Relaxed structures: Fd-3m ZnGa2O4(100) on P42/nmc HfO2(001)

2 cells of ZnGa2O4(100) on 5 of HfO2(001), with [010] along [120]; the film is strained by −4.2% and −4.2% in the plane and +5.1% along its normal. The learned potential PET-MAD placed the film on the substrate, for up to three pairs of terminations. DFT then relaxed up to 6 Å on each side of the interface, with the rest of the substrate held and the rest of the film rigid, and the same atoms of each slab alone.

The strained slab of Fd-3m ZnGa2O4(100) alone (36 Ga, 72 O and 18 Zn atoms), relaxed in r2SCAN+rVV10:
126
Lattice="3.5642 7.1284 0 -7.1284 3.5642 0 0 0 33.6" pbc="T T F"
O 1.218 8.248 6.626
O -1.572 7.391 6.684
O -4.803 6.933 6.757
Ga -0.815 0.699 7.186
O -6.206 3.97 7.221
Ga -3.159 7.178 7.256
Zn -0.207 7.894 7.819
Zn -5.598 5.85 7.982
O -2.571 5.542 8.921
O -3.46 8.393 8.904
O -1.678 3.09 9.004
Ga -2.523 10.133 8.969
O 2.735 7.243 9.078
O -4.347 2.183 9.194
Ga -0.823 4.738 9.224
O 0.168 6.368 9.232
Ga -3.372 3.846 9.305
O 0.95 3.867 9.308
Ga 1.928 5.526 9.305
O -5.138 4.669 9.434
Zn -1.272 1.65 10.233
Zn -3.03 6.932 10.237
O -0.72 4.755 11.21
O 1.803 5.546 11.234
O -2.499 10.061 11.155
O -3.529 3.764 11.251
Ga 0.969 3.783 11.34
Ga 0.104 6.496 11.333
Ga -0.825 9.15 11.301
Ga -5.262 4.685 11.367
O 0.151 2.044 11.509
O -4.433 6.464 11.508
O -1.612 7.396 11.471
O 0.891 8.244 11.477
Zn -3.876 9.618 12.435
Zn -2.118 4.266 12.462
O 0.999 3.735 13.371
O -5.281 4.782 13.371
O 0.065 6.564 13.371
O -0.784 9.081 13.371
Ga 0.086 2.031 13.523
Ga -4.369 6.486 13.523
Ga -1.696 7.377 13.523
Ga 0.977 8.268 13.523
O -1.674 2.844 13.677
O -2.609 5.674 13.677
O 2.738 7.456 13.677
O -3.456 8.19 13.677
Zn -4.815 3.368 14.618
Zn 0.532 5.15 14.618
O 0.008 2.009 15.558
O -4.29 6.508 15.558
O -1.774 7.355 15.558
O 1.056 8.29 15.558
Ga -1.696 2.921 15.71
Ga -2.587 5.595 15.711
Ga 2.76 7.377 15.711
Ga -3.478 8.268 15.71
O -3.4 3.835 15.864
O -0.884 4.682 15.863
O 1.946 5.617 15.864
O -2.666 10.028 15.863
Zn -5.707 6.042 16.805
Zn -0.361 7.824 16.805
O -1.717 3 17.745
O -2.566 5.517 17.745
O 2.781 7.299 17.745
O -3.499 8.347 17.745
Ga -3.478 3.813 17.898
Ga -0.805 4.704 17.898
Ga 1.868 5.595 17.898
Ga -2.587 10.05 17.898
O 0.955 3.892 18.051
O -5.238 4.626 18.051
O 0.108 6.408 18.051
O -0.827 9.239 18.051
Zn -1.25 1.586 18.992
Zn -3.033 6.932 18.992
O -3.556 3.791 19.932
O -0.726 4.726 19.933
O 1.79 5.573 19.932
O -2.508 10.073 19.933
Ga 0.977 3.813 20.086
Ga -5.26 4.704 20.085
Ga 0.086 6.486 20.085
Ga -0.805 9.159 20.086
O 0.164 2.053 20.238
O -4.448 6.464 20.238
O -1.618 7.399 20.238
O 0.899 8.246 20.238
Zn -2.12 4.191 21.168
Zn -3.902 9.538 21.168
O 0.999 3.739 22.121
O -5.304 4.783 22.126
O 0.042 6.565 22.126
O -0.783 9.085 22.121
Ga 0.076 2.062 22.256
Ga -4.358 6.489 22.267
Ga -1.706 7.408 22.256
Ga 0.988 8.271 22.267
O -1.65 2.822 22.443
O -2.551 5.671 22.358
O 2.796 7.454 22.358
O -3.432 8.169 22.443
Zn -4.961 3.31 23.365
Zn 0.385 5.093 23.365
O -4.245 6.399 24.21
O 1.101 8.181 24.21
Ga -2.498 5.504 24.273
Ga 2.849 7.286 24.273
O -0.019 1.937 24.541
O -3.468 3.871 24.529
O 1.879 5.653 24.529
O -1.801 7.283 24.541
Ga -1.777 2.793 24.714
O -0.95 4.53 24.7
Ga -3.559 8.139 24.714
O -2.732 9.877 24.7
Zn -5.522 5.934 25.66
Zn -0.176 7.717 25.66
O -2.795 2.288 26.431
Ga -4.031 3.543 26.366
Ga 1.316 5.325 26.366
O -4.577 7.635 26.431
O -5.145 4.668 26.997
O 0.202 6.45 26.997

The interface (36 Ga, 35 Hf, 142 O and 18 Zn atoms), relaxed in r2SCAN+rVV10:
231
Lattice="3.5642 7.1284 0 -7.1284 3.5642 0 0 0 51.2" pbc="T T F"
O -5.373 3.572 6.509
O -1.809 3.572 6.509
O 1.755 3.572 6.509
O -1.809 7.136 6.509
O 1.755 7.136 6.509
Hf -1.805 1.789 7.453
Hf -5.369 5.354 7.453
Hf -1.805 5.354 7.453
Hf 1.76 5.354 7.453
Hf -1.805 8.918 7.453
O -0.022 1.791 8.387
O -3.586 5.355 8.387
O -0.022 5.355 8.387
O -3.586 8.92 8.387
O -0.022 8.92 8.387
O -5.367 3.571 9.118
O -1.803 3.571 9.118
O 1.761 3.571 9.118
O -1.803 7.135 9.118
O 1.761 7.135 9.118
Hf -3.588 3.565 10.091
Hf -0.024 3.565 10.091
Hf -3.588 7.129 10.091
Hf -0.024 7.129 10.091
Hf 3.541 7.129 10.091
O -0.004 1.783 11.09
O -3.569 5.347 11.09
O -0.004 5.347 11.09
O -3.569 8.911 11.09
O -0.004 8.911 11.09
O -5.345 3.564 11.688
O -1.78 3.564 11.688
O -5.345 7.129 11.688
O -1.78 7.129 11.688
O 1.784 7.129 11.688
Hf -1.782 1.782 12.701
Hf -5.346 5.346 12.701
Hf -1.782 5.346 12.701
Hf 1.782 5.346 12.701
Hf -1.782 8.911 12.701
O -3.564 1.782 13.74
O 0 1.782 13.74
O -3.564 5.346 13.74
O 0 5.346 13.74
O -3.564 8.911 13.74
O -5.346 3.564 14.239
O -1.782 3.564 14.239
O 1.782 3.564 14.239
O -1.782 7.128 14.239
O 1.782 7.128 14.239
Hf 0 0 15.277
Hf -3.564 3.564 15.277
Hf 0 3.564 15.277
Hf -3.564 7.128 15.277
Hf 0 7.128 15.277
O -3.564 1.782 16.316
O 0 1.782 16.316
O -3.564 5.346 16.316
O 0 5.346 16.316
O -3.564 8.911 16.316
O -5.346 3.564 16.815
O -1.782 3.564 16.815
O 1.782 3.564 16.815
O -1.782 7.128 16.815
O 1.782 7.128 16.815
Hf -1.782 1.782 17.854
Hf -5.346 5.346 17.854
Hf -1.782 5.346 17.854
Hf 1.782 5.346 17.854
Hf -1.782 8.911 17.854
O 0.005 1.723 18.894
O -3.571 1.786 18.879
O -3.558 5.286 18.873
O 0.009 5.336 18.859
O -3.576 8.915 18.94
O -1.771 3.513 19.438
O -5.343 7.101 19.364
O -1.809 7.132 19.364
O 1.764 7.113 19.406
O -5.352 3.53 19.475
Hf -0.028 0.033 20.442
Hf 0.037 3.579 20.439
Hf -0.05 7.057 20.411
Hf -3.568 7.195 20.448
Hf -3.546 3.552 20.468
O -0.348 5.314 21.328
O -3.664 5.391 21.401
O -0.025 1.798 21.495
O -0.014 8.838 21.473
O -3.499 8.96 21.606
O 1.76 3.735 21.916
O -1.872 7.119 21.958
O 1.768 7.061 21.96
O -1.933 3.509 22.124
O -5.299 3.583 22.135
Hf -5.208 5.473 22.896
Hf -1.855 1.688 22.971
Hf -1.701 8.85 22.985
Hf -1.745 5.318 23.096
Hf 2.185 5.47 23.259
O 0.243 5.277 23.76
O -3.62 5.102 23.983
O -3.592 1.915 24.073
O 0.056 1.854 24.106
O -4.95 7.24 24.417
O -3.169 9.365 24.375
O -1.783 6.997 24.483
O 1.61 7.246 24.557
Ga 0.344 3.619 24.736
O -1.468 3.971 24.906
Ga -0.162 7.39 25.229
Zn -3.429 6.391 25.535
Zn -0.943 1.201 25.85
Ga -2.81 9.443 26.316
O -5.463 3.983 26.556
O -0.973 8.642 26.583
O 0.639 3.491 26.676
O -0.06 6.01 26.655
Ga -1.186 4.321 26.767
Ga -3.769 3.252 26.916
O -3.744 7.85 26.912
O -1.954 2.459 27
O -2.929 5.036 26.997
Ga 1.616 5.117 27.027
O 2.662 6.755 26.992
Zn -5.843 5.456 27.81
Zn -0.556 7.383 28.049
O -1.104 4.219 28.812
O -3.599 3.306 28.874
O 1.754 5.13 28.908
O -2.829 9.483 28.908
Ga -1.849 2.425 28.989
Ga -2.823 5.088 29.017
Ga 2.683 6.881 29.01
Ga -3.632 7.786 28.985
O -0.131 1.535 29.134
O -4.505 6.031 29.135
O -1.969 6.829 29.176
O 0.929 7.784 29.175
Zn -5.026 2.857 30.12
Zn 0.305 4.634 30.104
O -1.849 2.347 31.036
O -2.782 5.176 31.036
O 2.564 6.958 31.036
O -3.631 7.693 31.036
Ga -0.088 1.534 31.188
Ga -4.543 5.989 31.188
Ga -1.87 6.88 31.188
Ga 0.803 7.771 31.188
O 0.825 3.237 31.342
O -5.456 4.286 31.342
O -0.11 6.068 31.342
O -0.957 8.584 31.342
Zn -2.316 3.762 32.283
Zn -4.098 9.108 32.283
O -0.009 1.556 33.223
O -4.621 5.967 33.223
O -1.791 6.902 33.223
O 0.725 7.749 33.223
Ga 0.803 3.316 33.375
Ga -5.434 4.207 33.377
Ga -0.088 5.989 33.377
Ga -0.979 8.662 33.375
O -3.731 3.294 33.528
O -0.901 4.229 33.529
O 1.616 5.076 33.528
O -2.683 9.575 33.529
Zn -1.426 1.09 34.47
Zn -3.208 6.436 34.47
O 0.782 3.394 35.41
O -5.413 4.129 35.41
O -0.067 5.911 35.41
O -1 8.741 35.41
Ga -3.652 3.316 35.563
Ga -0.979 4.207 35.563
Ga 1.694 5.098 35.563
Ga -2.761 9.553 35.563
O -1.892 2.504 35.716
O -2.739 5.02 35.716
O 2.607 6.802 35.716
O -3.674 7.85 35.716
Zn -5.88 5.544 36.657
Zn -0.533 7.326 36.657
O -3.573 3.338 37.597
O -1.057 4.185 37.597
O 1.773 5.12 37.597
O -2.839 9.531 37.597
Ga -2.761 5.098 37.75
Ga 2.585 6.88 37.75
Ga -1.87 2.424 37.751
Ga -3.652 7.771 37.751
O -0.167 1.512 37.903
O -4.465 6.011 37.903
O -1.949 6.858 37.903
O 0.881 7.793 37.903
Zn -5.015 2.946 38.83
Zn 0.331 4.728 38.83
O -1.854 2.332 39.804
O -2.787 5.168 39.781
O 2.559 6.95 39.781
O -3.636 7.678 39.804
Ga -0.079 1.517 39.945
Ga -4.54 5.961 39.922
Ga -1.861 6.864 39.945
Ga 0.807 7.743 39.922
O 0.845 3.258 40.004
O -0.937 8.605 40.004
O -5.462 4.316 40.106
O -0.116 6.098 40.106
Zn -2.431 3.749 41.041
Zn -4.213 9.095 41.041
O -0.02 1.657 41.944
Ga 0.776 3.46 41.895
O -1.802 7.003 41.944
Ga -1.006 8.806 41.895
O -4.67 6.043 42.112
O 0.676 7.825 42.112
O -3.843 3.34 42.303
O -0.948 4.2 42.253
O 1.503 5.122 42.303
O -2.73 9.547 42.253
Ga -5.485 4.298 42.447
Ga -0.139 6.08 42.447
Zn -1.53 1.555 43.183
Zn -3.312 6.901 43.183
O -6.107 4.125 44.249
Ga -1.264 4.236 44.2
O -0.761 5.907 44.249
Ga -3.047 9.583 44.2
O -1.67 2.635 44.681
O -3.452 7.982 44.681

The strained slab of Fd-3m ZnGa2O4(100) alone (36 Ga, 72 O and 18 Zn atoms), relaxed in r2SCAN+rVV10:
126
Lattice="3.5642 7.1284 0 -7.1284 3.5642 0 0 0 33.6" pbc="T T F"
O -4.78 6.001 6.619
O -1.989 6.86 6.678
O 1.238 7.32 6.75
Ga 0.817 2.86 7.176
O -0.92 3.153 7.213
Ga -0.405 7.081 7.255
Zn -3.354 6.354 7.81
Zn -1.525 1.272 7.973
O -0.101 5.857 8.898
O -0.989 8.704 8.911
O -5.446 4.028 8.995
Ga -1.037 4.118 8.96
O 0.832 3.442 9.07
O -2.778 4.938 9.186
O -3.728 7.88 9.224
Ga -2.738 9.51 9.216
Ga -3.752 3.273 9.296
Ga 1.639 5.159 9.297
O 2.618 6.817 9.3
O -1.986 2.452 9.425
Zn -5.852 5.47 10.223
Zn -0.53 7.316 10.231
O -1.062 4.188 11.148
O -3.596 3.355 11.242
O 1.765 5.139 11.226
O -2.84 9.493 11.201
Ga -2.736 5.098 11.292
Ga 2.599 6.902 11.331
Ga -3.665 7.752 11.324
Ga -1.862 2.436 11.359
O -0.146 1.511 11.501
O -4.452 6.005 11.469
O -1.95 6.852 11.463
O 0.873 7.785 11.5
Zn 0.315 4.631 12.426
Zn -5.008 2.856 12.454
O -1.844 2.338 13.362
O -2.777 5.168 13.362
O 2.569 6.95 13.362
O -3.626 7.684 13.362
Ga -0.083 1.525 13.515
Ga -4.538 5.98 13.515
Ga -1.865 6.872 13.515
Ga 0.808 7.763 13.515
O 0.83 3.229 13.668
O -5.451 4.277 13.668
O -0.105 6.06 13.668
O -0.952 8.575 13.668
Zn -2.311 3.753 14.609
Zn -4.093 9.099 14.609
O -0.004 1.547 15.55
O -4.616 5.958 15.549
O -1.786 6.894 15.55
O 0.73 7.74 15.549
Ga 0.808 3.307 15.702
Ga -5.429 4.198 15.703
Ga -0.083 5.98 15.703
Ga -0.974 8.653 15.702
O -3.726 3.285 15.855
O -0.896 4.22 15.855
O 1.621 5.067 15.855
O -2.678 9.567 15.855
Zn -1.421 1.081 16.796
Zn -3.203 6.427 16.796
O 0.787 3.386 17.737
O -5.408 4.12 17.736
O -0.062 5.902 17.736
O -0.995 8.732 17.737
Ga -3.647 3.307 17.889
Ga -0.974 4.198 17.889
Ga 1.699 5.09 17.889
Ga -2.756 9.545 17.889
O -1.887 2.495 18.043
O -2.734 5.011 18.042
O 2.612 6.793 18.042
O -3.669 7.842 18.043
Zn -5.875 5.535 18.984
Zn -0.528 7.317 18.984
O -3.568 3.329 19.924
O -1.052 4.176 19.924
O 1.778 5.112 19.924
O -2.834 9.523 19.924
Ga -1.865 2.416 20.077
Ga -2.756 5.089 20.076
Ga 2.59 6.871 20.076
Ga -3.647 7.762 20.077
O -0.162 1.503 20.229
O -4.46 6.002 20.23
O -1.944 6.849 20.229
O 0.886 7.785 20.23
Zn -5.01 2.937 21.157
Zn 0.336 4.719 21.157
O -1.849 2.324 22.13
O -2.782 5.16 22.107
O 2.564 6.942 22.107
O -3.631 7.67 22.13
Ga -4.535 5.952 22.248
Ga 0.812 7.735 22.248
Ga -0.074 1.509 22.271
O 0.85 3.25 22.33
Ga -1.856 6.855 22.271
O -0.932 8.596 22.33
O -5.457 4.308 22.432
O -0.111 6.09 22.432
Zn -2.426 3.74 23.368
Zn -4.208 9.086 23.368
Ga 0.781 3.451 24.222
Ga -1.001 8.797 24.222
O -0.015 1.648 24.27
O -1.797 6.994 24.27
O -4.665 6.034 24.439
O 0.681 7.816 24.439
O -3.838 3.332 24.63
O -0.943 4.192 24.579
O 1.508 5.114 24.63
O -2.725 9.538 24.579
Ga -5.48 4.29 24.773
Ga -0.134 6.072 24.773
Zn -1.525 1.546 25.51
Zn -3.307 6.893 25.51
Ga -1.259 4.228 26.526
Ga -3.042 9.574 26.526
O -6.102 4.117 26.575
O -0.756 5.899 26.575
O -1.665 2.627 27.007
O -3.447 7.973 27.007
